Relaxed structures: amorphous Si0.6Nd0.4O1.8 on 4H-SiC

The learned potential PET-MAD made the insulator by melting and quenching. DFT then relaxed each cell, the stacks only partly.

A periodic stack with two interfaces, and hydrogen caps where the channel is cut (C120H24Nd14O75Si141), relaxed in r2SCAN:
374
Lattice="9.2284 5.328 0 -9.2284 5.328 0 0 0 45.1708" pbc="T T T"
Si -1.561 2.639 0.006
Si -4.598 2.656 0.048
Si 1.606 2.692 0.019
Si -3.076 5.301 0.011
Si 0.025 5.344 -0.001
Si 3.073 5.335 0.029
Si 6.14 5.357 0.012
Si 4.625 2.677 0.06
C -7.653 4.439 0.491
C 7.698 4.448 0.533
C 0.017 1.782 0.553
C -4.603 4.428 0.645
C -1.517 4.431 0.565
C 4.614 4.466 0.638
C -3.065 7.083 0.622
C -0.042 7.126 0.593
C 3.081 7.108 0.63
C -3.071 1.781 0.694
C 1.545 4.46 0.664
C -6.132 7.097 0.668
Si -3.074 1.776 2.544
Si 0.001 1.773 2.484
Si -7.682 4.44 2.465
Si -4.616 4.439 2.522
Si -1.532 4.438 2.5
Si 1.54 4.444 2.528
Si 4.612 4.448 2.522
Si -6.149 7.098 2.526
Si -3.068 7.098 2.509
Si -0.015 7.11 2.496
Si 3.077 7.104 2.521
Si -1.534 9.767 2.473
C -1.538 0.888 3.142
C 1.538 0.888 3.142
C -6.152 3.552 3.142
C -3.076 3.552 3.142
C 0 3.552 3.142
C 3.076 3.552 3.142
C 6.152 3.552 3.142
C -4.614 6.216 3.142
C -1.538 6.216 3.142
C 1.538 6.216 3.142
C 4.614 6.216 3.142
C 0 8.88 3.142
Si -1.538 0.888 5.036
Si 1.538 0.888 5.036
Si -6.152 3.552 5.036
Si -3.076 3.552 5.036
Si 0 3.552 5.036
Si 3.076 3.552 5.036
Si 6.152 3.552 5.036
Si -4.614 6.216 5.036
Si -1.538 6.216 5.036
Si 1.538 6.216 5.036
Si 4.614 6.216 5.036
Si 0 8.88 5.036
C -3.076 1.776 5.666
C 0 1.776 5.666
C 3.076 1.776 5.666
C -7.69 4.44 5.666
C -4.614 4.44 5.666
C -1.538 4.44 5.666
C 1.538 4.44 5.666
C 4.614 4.44 5.666
C 7.69 4.44 5.666
C -3.076 7.104 5.666
C 0 7.104 5.666
C 3.076 7.104 5.666
Si -3.076 1.776 7.554
Si 0 1.776 7.554
Si 3.076 1.776 7.554
Si -7.69 4.44 7.554
Si -4.614 4.44 7.554
Si -1.538 4.44 7.554
Si 1.538 4.44 7.554
Si 4.614 4.44 7.554
Si 7.69 4.44 7.554
Si -3.076 7.104 7.554
Si 0 7.104 7.554
Si 3.076 7.104 7.554
C 0 0 8.178
C -4.614 2.664 8.178
C -1.538 2.664 8.178
C 1.538 2.664 8.178
C 4.614 2.664 8.178
C -6.152 5.328 8.178
C -3.076 5.328 8.178
C 0 5.328 8.178
C 3.076 5.328 8.178
C 6.152 5.328 8.178
C -1.538 7.992 8.178
C 1.538 7.992 8.178
Si 0 0 10.071
Si -4.614 2.664 10.071
Si -1.538 2.664 10.071
Si 1.538 2.664 10.071
Si 4.614 2.664 10.071
Si -6.152 5.328 10.071
Si -3.076 5.328 10.071
Si 0 5.328 10.071
Si 3.076 5.328 10.071
Si 6.152 5.328 10.071
Si -1.538 7.992 10.071
Si 1.538 7.992 10.071
C -3.076 1.776 10.702
C 0 1.776 10.702
C 3.076 1.776 10.702
C -7.69 4.44 10.702
C -4.614 4.44 10.702
C -1.538 4.44 10.702
C 1.538 4.44 10.702
C 4.614 4.44 10.702
C 7.69 4.44 10.702
C -3.076 7.104 10.702
C 0 7.104 10.702
C 3.076 7.104 10.702
H -3.076 1.776 11.772
H 0 1.776 11.772
H 3.076 1.776 11.772
H -7.69 4.44 11.772
H -4.614 4.44 11.772
H -1.538 4.44 11.772
H 1.538 4.44 11.772
H 4.614 4.44 11.772
H 7.69 4.44 11.772
H -3.076 7.104 11.772
H 0 7.104 11.772
H 3.076 7.104 11.772
H -3.076 1.776 15.632
H 0 1.776 15.632
H 3.076 1.776 15.632
H -7.69 4.44 15.632
H -4.614 4.44 15.632
H -1.538 4.44 15.632
H 1.538 4.44 15.632
H 4.614 4.44 15.632
H 7.69 4.44 15.632
H -3.076 7.104 15.632
H 0 7.104 15.632
H 3.076 7.104 15.632
C -3.076 1.776 16.702
C 0 1.776 16.702
C 3.076 1.776 16.702
C -7.69 4.44 16.702
C -4.614 4.44 16.702
C -1.538 4.44 16.702
C 1.538 4.44 16.702
C 4.614 4.44 16.702
C 7.69 4.44 16.702
C -3.076 7.104 16.702
C 0 7.104 16.702
C 3.076 7.104 16.702
Si 0 0 17.333
Si -4.614 2.664 17.333
Si -1.538 2.664 17.333
Si 1.538 2.664 17.333
Si 4.614 2.664 17.333
Si -6.152 5.328 17.333
Si -3.076 5.328 17.333
Si 0 5.328 17.333
Si 3.076 5.328 17.333
Si 6.152 5.328 17.333
Si -1.538 7.992 17.333
Si 1.538 7.992 17.333
C 0 0 19.227
C -4.614 2.664 19.227
C -1.538 2.664 19.227
C 1.538 2.664 19.227
C 4.614 2.664 19.227
C -6.152 5.328 19.227
C -3.076 5.328 19.227
C 0 5.328 19.227
C 3.076 5.328 19.227
C 6.152 5.328 19.227
C -1.538 7.992 19.227
C 1.538 7.992 19.227
Si -3.076 1.776 19.85
Si 0 1.776 19.85
Si 3.076 1.776 19.85
Si -7.69 4.44 19.85
Si -4.614 4.44 19.85
Si -1.538 4.44 19.85
Si 1.538 4.44 19.85
Si 4.614 4.44 19.85
Si 7.69 4.44 19.85
Si -3.076 7.104 19.85
Si 0 7.104 19.85
Si 3.076 7.104 19.85
C -3.076 1.776 21.738
C 0 1.776 21.738
C 3.076 1.776 21.738
C -7.69 4.44 21.738
C -4.614 4.44 21.738
C -1.538 4.44 21.738
C 1.538 4.44 21.738
C 4.614 4.44 21.738
C 7.69 4.44 21.738
C -3.076 7.104 21.738
C 0 7.104 21.738
C 3.076 7.104 21.738
Si -1.538 0.888 22.369
Si 1.538 0.888 22.369
Si -6.152 3.552 22.369
Si -3.076 3.552 22.369
Si 0 3.552 22.369
Si 3.076 3.552 22.369
Si 6.152 3.552 22.369
Si -4.614 6.216 22.369
Si -1.538 6.216 22.369
Si 1.538 6.216 22.369
Si 4.614 6.216 22.369
Si 0 8.88 22.369
C -1.538 0.888 24.262
C 1.538 0.888 24.262
C -6.152 3.552 24.262
C -3.076 3.552 24.262
C 0 3.552 24.262
C 3.076 3.552 24.262
C 6.152 3.552 24.262
C -4.614 6.216 24.262
C -1.538 6.216 24.262
C 1.538 6.216 24.262
C 4.614 6.216 24.262
C 0 8.88 24.262
Si -0.001 1.775 24.87
Si 3.088 1.787 24.885
Si -4.62 4.439 24.876
Si -1.547 4.444 24.903
Si 1.538 4.44 24.898
Si 4.61 4.44 24.936
Si 7.685 4.441 24.923
Si -3.079 7.095 24.919
Si -0.001 7.103 24.867
Si 3.072 7.095 24.922
Si 6.147 7.102 24.892
Si 1.534 9.758 24.876
C -0.007 1.775 26.735
C -0.013 7.1 26.716
C 1.52 9.745 26.75
C -3.095 1.787 26.78
C 3.102 1.804 26.765
C -4.652 4.434 26.75
C -1.576 4.445 26.823
C 1.516 4.437 26.79
C -3.085 7.077 26.846
C 3.055 7.081 26.845
C 4.605 4.444 26.86
C 7.668 4.446 26.88
Si 1.538 2.666 27.338
Si -6.181 5.34 27.31
Si 0.015 0.01 27.387
Si -1.539 2.652 27.358
Si -0.016 5.336 27.363
Si -1.531 7.96 27.412
Si 1.504 7.973 27.408
Si 4.582 7.996 27.39
Si -3.156 5.288 27.467
Si 6.115 5.372 27.477
Si -4.585 8.002 27.5
Si 3.038 5.295 27.559
O -6.328 5.465 28.94
O 0.268 0.164 29.012
O 1.574 2.477 28.989
O -1.493 2.617 28.978
O -4.636 2.792 29.031
O 0.004 5.525 29.011
O -1.356 7.793 29.049
O -3.44 5.117 29.116
O 2.912 5.168 29.149
O 6.041 5.592 29.106
O 1.266 7.874 29.051
O -4.409 7.991 29.143
Si -7.614 6.245 29.586
Si -0.02 7.061 29.676
Si -4.194 3.963 30.049
Si -1.526 2.637 30.573
Si 6.217 5.516 30.71
Si -4.037 8.121 30.731
O -2.91 3.476 30.996
O 6.347 3.948 31.045
O -1.669 1.082 31.127
O 1.697 1.077 31.128
O -5.377 4.208 31.118
Nd 1.884 4.365 31.057
O -0.366 3.482 31.24
O -0.095 6.767 31.236
O -3.553 6.815 31.548
O 3.877 3.271 31.568
O 5.052 6.174 31.633
Nd -1.75 5.414 32.121
Si -6.124 3.992 32.579
O 2.655 5.906 32.722
O 1.526 8.955 32.775
Si 4.137 6.471 32.948
Nd 0.613 0.685 32.988
O 1.743 2.842 33.344
O -6.058 5.428 33.333
O 3.974 8.084 33.256
O 0.156 5.032 33.486
Nd -5.061 7.343 33.555
O -0.773 2.492 33.957
Si 0.471 3.557 34.087
O -2.658 6.059 34.145
O 4.822 5.836 34.328
Nd 1.109 7.065 34.346
O 0.494 0.399 35.273
O 0.65 3.672 35.708
Si -2.149 5.918 35.68
O 3.268 2.272 35.845
O 2.655 6.122 35.779
Si 4.284 6.223 35.862
O -4.992 5.042 35.961
O -0.65 6.398 35.998
O 4.986 7.705 36.091
Nd -0.972 2.002 36.285
O -2.521 4.339 36.275
O 1.086 8.56 36.276
O -3.144 6.959 36.477
Si 0.792 10.111 36.553
Si -4.086 3.883 36.679
Si -5.756 6.281 36.703
O 4.629 5.252 37.103
Nd 2.201 4.234 37.234
O -7.093 5.525 37.3
O -0.522 10.227 37.48
O 0.479 2.37 38.096
Si -3.35 7.093 38.095
O -5.015 6.76 38.154
O -4.446 3.892 38.251
Nd -0.322 7.836 38.297
O -2.071 1.877 38.537
O -2.855 8.55 38.532
O -2.432 6.006 38.832
O 1.153 5.758 38.865
Si -0.568 1.93 39.27
Nd 5.816 5.298 39.348
Nd -6.388 5.199 39.623
O 1.24 8.951 39.646
Nd -2.836 3.958 39.892
O 3.467 5.046 39.903
Si 1.966 5.6 40.236
O -0.31 0.663 40.266
O -0.7 3.229 40.279
O -1.238 7.771 40.912
O 2.389 1.598 40.998
O 5.873 3.936 41.328
O -4.694 4.539 41.259
O 1.821 6.873 41.319
O 6.037 7.12 41.273
O 1.487 4.618 41.517
O -3.687 6.766 41.692
Nd 0.441 8.97 41.744
Nd 3.562 3.359 41.88
Si -2.544 7.97 41.871
Nd 0.298 2.127 42.059
Si -4.387 5.496 42.529
Si 1.556 5.98 42.748
Si 6.032 7.084 42.86
O -9.12 5.376 43.391
O -1.736 8.047 43.376
O -1.779 2.485 43.497
O -3.147 5.155 43.541
O 0.198 5.412 43.523
O 2.924 5.406 43.523
O -5.749 5.478 43.476
O 1.485 7.624 43.524
O -4.437 2.565 43.575
O 1.799 2.784 43.6
O 6.058 5.599 43.553
O 4.709 2.738 43.656
Si -9.2 5.338 45.03
Si -6.069 5.366 45.119
Si -1.603 8.001 45.059
Si 1.532 7.945 45.156

A periodic stack with two interfaces, and hydrogen caps where the channel is cut (C120H24Nd14O75Si141), relaxed in r2SCAN:
374
Lattice="9.2284 5.328 0 -9.2284 5.328 0 0 0 45.5454" pbc="T T T"
Si 6.174 5.344 0.018
Si 1.62 8.014 0.02
Si -0.005 0.018 0.064
Si -4.596 2.683 0.082
Si 1.527 2.69 0.105
C -3.06 7.112 0.52
C -1.539 4.437 0.574
C -7.682 4.466 0.59
C -4.638 4.472 0.602
C 1.533 4.483 0.595
C 4.619 4.456 0.571
C 0.049 7.125 0.62
C -1.531 9.759 0.642
C -3.068 1.789 0.658
C -0.008 1.792 0.661
C 3.079 1.8 0.692
C 3.105 7.119 0.701
Si -3.074 1.778 2.529
Si -0.005 1.779 2.534
Si -7.687 4.444 2.51
Si -4.62 4.45 2.503
Si -1.539 4.435 2.488
Si 4.615 4.442 2.498
Si 1.536 4.453 2.507
Si -6.148 7.103 2.541
Si -3.073 7.103 2.47
Si 0.012 7.107 2.509
Si 3.079 7.104 2.548
Si -1.538 9.76 2.521
C -1.538 0.888 3.142
C 1.538 0.888 3.142
C -6.152 3.552 3.142
C -3.076 3.552 3.142
C 0 3.552 3.142
C 3.076 3.552 3.142
C 6.152 3.552 3.142
C -4.614 6.216 3.142
C -1.538 6.216 3.142
C 1.538 6.216 3.142
C 4.614 6.216 3.142
C 0 8.88 3.142
Si -1.538 0.888 5.036
Si 1.538 0.888 5.036
Si -6.152 3.552 5.036
Si -3.076 3.552 5.036
Si 0 3.552 5.036
Si 3.076 3.552 5.036
Si 6.152 3.552 5.036
Si -4.614 6.216 5.036
Si -1.538 6.216 5.036
Si 1.538 6.216 5.036
Si 4.614 6.216 5.036
Si 0 8.88 5.036
C -3.076 1.776 5.666
C 0 1.776 5.666
C 3.076 1.776 5.666
C -7.69 4.44 5.666
C -4.614 4.44 5.666
C -1.538 4.44 5.666
C 1.538 4.44 5.666
C 4.614 4.44 5.666
C 7.69 4.44 5.666
C -3.076 7.104 5.666
C 0 7.104 5.666
C 3.076 7.104 5.666
Si -3.076 1.776 7.554
Si 0 1.776 7.554
Si 3.076 1.776 7.554
Si -7.69 4.44 7.554
Si -4.614 4.44 7.554
Si -1.538 4.44 7.554
Si 1.538 4.44 7.554
Si 4.614 4.44 7.554
Si 7.69 4.44 7.554
Si -3.076 7.104 7.554
Si 0 7.104 7.554
Si 3.076 7.104 7.554
C 0 0 8.178
C -4.614 2.664 8.178
C -1.538 2.664 8.178
C 1.538 2.664 8.178
C 4.614 2.664 8.178
C -6.152 5.328 8.178
C -3.076 5.328 8.178
C 0 5.328 8.178
C 3.076 5.328 8.178
C 6.152 5.328 8.178
C -1.538 7.992 8.178
C 1.538 7.992 8.178
Si 0 0 10.071
Si -4.614 2.664 10.071
Si -1.538 2.664 10.071
Si 1.538 2.664 10.071
Si 4.614 2.664 10.071
Si -6.152 5.328 10.071
Si -3.076 5.328 10.071
Si 0 5.328 10.071
Si 3.076 5.328 10.071
Si 6.152 5.328 10.071
Si -1.538 7.992 10.071
Si 1.538 7.992 10.071
C -3.076 1.776 10.702
C 0 1.776 10.702
C 3.076 1.776 10.702
C -7.69 4.44 10.702
C -4.614 4.44 10.702
C -1.538 4.44 10.702
C 1.538 4.44 10.702
C 4.614 4.44 10.702
C 7.69 4.44 10.702
C -3.076 7.104 10.702
C 0 7.104 10.702
C 3.076 7.104 10.702
H -3.076 1.776 11.772
H 0 1.776 11.772
H 3.076 1.776 11.772
H -7.69 4.44 11.772
H -4.614 4.44 11.772
H -1.538 4.44 11.772
H 1.538 4.44 11.772
H 4.614 4.44 11.772
H 7.69 4.44 11.772
H -3.076 7.104 11.772
H 0 7.104 11.772
H 3.076 7.104 11.772
H -3.076 1.776 15.632
H 0 1.776 15.632
H 3.076 1.776 15.632
H -7.69 4.44 15.632
H -4.614 4.44 15.632
H -1.538 4.44 15.632
H 1.538 4.44 15.632
H 4.614 4.44 15.632
H 7.69 4.44 15.632
H -3.076 7.104 15.632
H 0 7.104 15.632
H 3.076 7.104 15.632
C -3.076 1.776 16.702
C 0 1.776 16.702
C 3.076 1.776 16.702
C -7.69 4.44 16.702
C -4.614 4.44 16.702
C -1.538 4.44 16.702
C 1.538 4.44 16.702
C 4.614 4.44 16.702
C 7.69 4.44 16.702
C -3.076 7.104 16.702
C 0 7.104 16.702
C 3.076 7.104 16.702
Si 0 0 17.333
Si -4.614 2.664 17.333
Si -1.538 2.664 17.333
Si 1.538 2.664 17.333
Si 4.614 2.664 17.333
Si -6.152 5.328 17.333
Si -3.076 5.328 17.333
Si 0 5.328 17.333
Si 3.076 5.328 17.333
Si 6.152 5.328 17.333
Si -1.538 7.992 17.333
Si 1.538 7.992 17.333
C 0 0 19.227
C -4.614 2.664 19.227
C -1.538 2.664 19.227
C 1.538 2.664 19.227
C 4.614 2.664 19.227
C -6.152 5.328 19.227
C -3.076 5.328 19.227
C 0 5.328 19.227
C 3.076 5.328 19.227
C 6.152 5.328 19.227
C -1.538 7.992 19.227
C 1.538 7.992 19.227
Si -3.076 1.776 19.85
Si 0 1.776 19.85
Si 3.076 1.776 19.85
Si -7.69 4.44 19.85
Si -4.614 4.44 19.85
Si -1.538 4.44 19.85
Si 1.538 4.44 19.85
Si 4.614 4.44 19.85
Si 7.69 4.44 19.85
Si -3.076 7.104 19.85
Si 0 7.104 19.85
Si 3.076 7.104 19.85
C -3.076 1.776 21.738
C 0 1.776 21.738
C 3.076 1.776 21.738
C -7.69 4.44 21.738
C -4.614 4.44 21.738
C -1.538 4.44 21.738
C 1.538 4.44 21.738
C 4.614 4.44 21.738
C 7.69 4.44 21.738
C -3.076 7.104 21.738
C 0 7.104 21.738
C 3.076 7.104 21.738
Si -1.538 0.888 22.369
Si 1.538 0.888 22.369
Si -6.152 3.552 22.369
Si -3.076 3.552 22.369
Si 0 3.552 22.369
Si 3.076 3.552 22.369
Si 6.152 3.552 22.369
Si -4.614 6.216 22.369
Si -1.538 6.216 22.369
Si 1.538 6.216 22.369
Si 4.614 6.216 22.369
Si 0 8.88 22.369
C -1.538 0.888 24.262
C 1.538 0.888 24.262
C -6.152 3.552 24.262
C -3.076 3.552 24.262
C 0 3.552 24.262
C 3.076 3.552 24.262
C 6.152 3.552 24.262
C -4.614 6.216 24.262
C -1.538 6.216 24.262
C 1.538 6.216 24.262
C 4.614 6.216 24.262
C 0 8.88 24.262
Si -3.065 1.784 24.918
Si 0.002 1.775 24.902
Si -4.624 4.431 24.909
Si -1.54 4.429 24.892
Si 1.538 4.435 24.864
Si 4.618 4.44 24.901
Si 7.681 4.438 24.925
Si -6.155 7.096 24.914
Si -3.074 7.099 24.863
Si -0.006 7.093 24.891
Si 3.071 7.102 24.892
Si 1.539 9.766 24.858
C 1.533 4.414 26.697
C -3.079 7.072 26.714
C 1.525 9.743 26.695
C -3.051 1.799 26.837
C 0.016 1.757 26.791
C -4.646 4.405 26.828
C -1.552 4.412 26.78
C 4.622 4.432 26.801
C -6.151 7.073 26.846
C -0.022 7.065 26.789
C 3.052 7.087 26.774
C 7.665 4.427 26.884
Si -3.094 5.295 27.348
Si 1.499 7.989 27.329
Si 1.55 2.681 27.407
Si 0.008 5.263 27.372
Si 3.037 5.288 27.386
Si -1.562 7.931 27.42
Si 4.583 7.948 27.43
Si -4.59 7.968 27.357
Si 0.04 10.627 27.381
Si -1.464 2.674 27.491
Si -6.216 5.263 27.456
Si 6.116 5.371 27.466
O 1.514 2.852 29.033
O 0.062 5.037 28.979
O -8.988 5.189 28.997
O 3.013 5.237 28.975
O -3.143 5.442 28.996
O -4.345 7.852 29.003
O 1.324 8.122 28.968
O -6.442 5.028 29.065
O 6.028 5.661 29.136
O -1.74 7.709 29.065
O 4.523 7.79 29.075
O -1.14 2.729 29.158
Si -3.069 6.945 29.66
Si 1.545 9.517 29.944
Si 0.251 3.483 29.951
Si 5.06 6.66 30.151
Nd 1.717 6.314 30.565
Nd 7.962 5.823 30.755
O 2.638 8.769 31.014
O 0.41 2.052 31.109
O 4.018 5.837 31.099
Nd 4.08 3.335 31.204
O 0.556 4.463 31.214
O -3.491 6.791 31.169
O 0.403 9.566 31.164
O -3.288 2.112 31.257
O 6.349 4.28 31.352
O -6.225 6.427 31.381
Nd -4.732 4.619 31.624
Si 1.702 1.74 32.1
O 2.262 3.096 32.762
Si 6.489 3.99 32.936
O 2.053 6.52 32.873
O -1.436 8.329 33.115
O -8.062 5.967 33.181
O 5.03 3.395 33.335
O -1.403 5.518 33.267
Nd 1.201 8.688 33.298
Nd 4.314 6.634 33.46
O -5.475 3.562 33.569
O 6.729 5.364 33.757
Nd 0.782 4.697 33.963
Si -1.416 6.917 34.026
O 0.05 7.054 34.734
Si 1.297 0.855 34.839
O 0.559 2.27 35.099
O -2.637 7.162 35.087
O -6.36 6.13 35.234
O 2.93 4.626 35.281
O 0.59 10.121 35.307
Nd 4.369 2.585 35.484
O 4.01 6.958 35.741
Nd -5.447 3.949 36.146
O -0.275 4.321 36.05
Nd 7.443 4.966 36.056
O -3.473 4.5 36.218
Si 3.766 5.479 36.419
O -1.514 1.736 36.536
O 5.179 4.625 36.453
Si -0.297 2.787 36.641
Nd -1.874 5.776 36.882
O 0.969 2.013 37.501
O -1.461 8.253 37.451
O -4.283 6.851 37.604
O 3.134 5.56 37.894
O -6.771 5.264 38.185
O -0.881 3.549 38.279
Si 1.042 0.736 38.427
O 1.064 7.907 38.385
O -0.166 10.309 38.371
Si -0.32 8.657 38.46
O -5.321 3.163 38.724
Si -4.57 6.995 39.143
O 3.353 2.636 39.445
Si -5.965 4.459 39.381
O -0.995 5.797 39.49
Nd 2.54 6.78 39.587
Si -0.649 4.111 39.733
O -4.813 5.512 39.943
O 1.105 1.251 39.995
O -3.23 7.44 39.954
O -0.886 8.411 40.062
O 0.987 3.884 40.238
Si 1.996 2.58 40.341
Si -1.727 7.015 40.328
O -6.89 4.092 40.636
O -1.68 3.692 40.895
O 7.93 5.845 41.749
O 3.665 7.27 41.736
O 2.639 2.204 41.796
Nd 0.449 9.604 41.763
O -1.844 6.447 41.863
Nd -3.542 3.976 41.986
O 0.563 7.262 41.953
Si -0.599 6.728 42.901
Si 2.907 1.962 43.337
Si 7.695 6.156 43.257
Si 3.249 7.169 43.251
O -1.583 2.374 43.877
O 4.292 2.627 43.897
O -3.161 5.115 43.851
O 6.385 5.425 43.938
O -0.149 5.503 43.878
O -6.269 5.699 43.853
O 3.094 5.669 43.911
O -1.194 7.949 43.877
O 1.983 8.063 43.935
O -0.159 0.104 43.961
O 1.606 2.642 44.026
O 4.566 7.931 43.971
Si -3.092 5.301 45.441
Si -1.542 2.65 45.531
Si 4.593 2.675 45.526
Si -6.165 5.394 45.519
Si -0.018 5.361 45.514
Si 3.083 5.382 45.539
Si -1.476 7.998 45.512
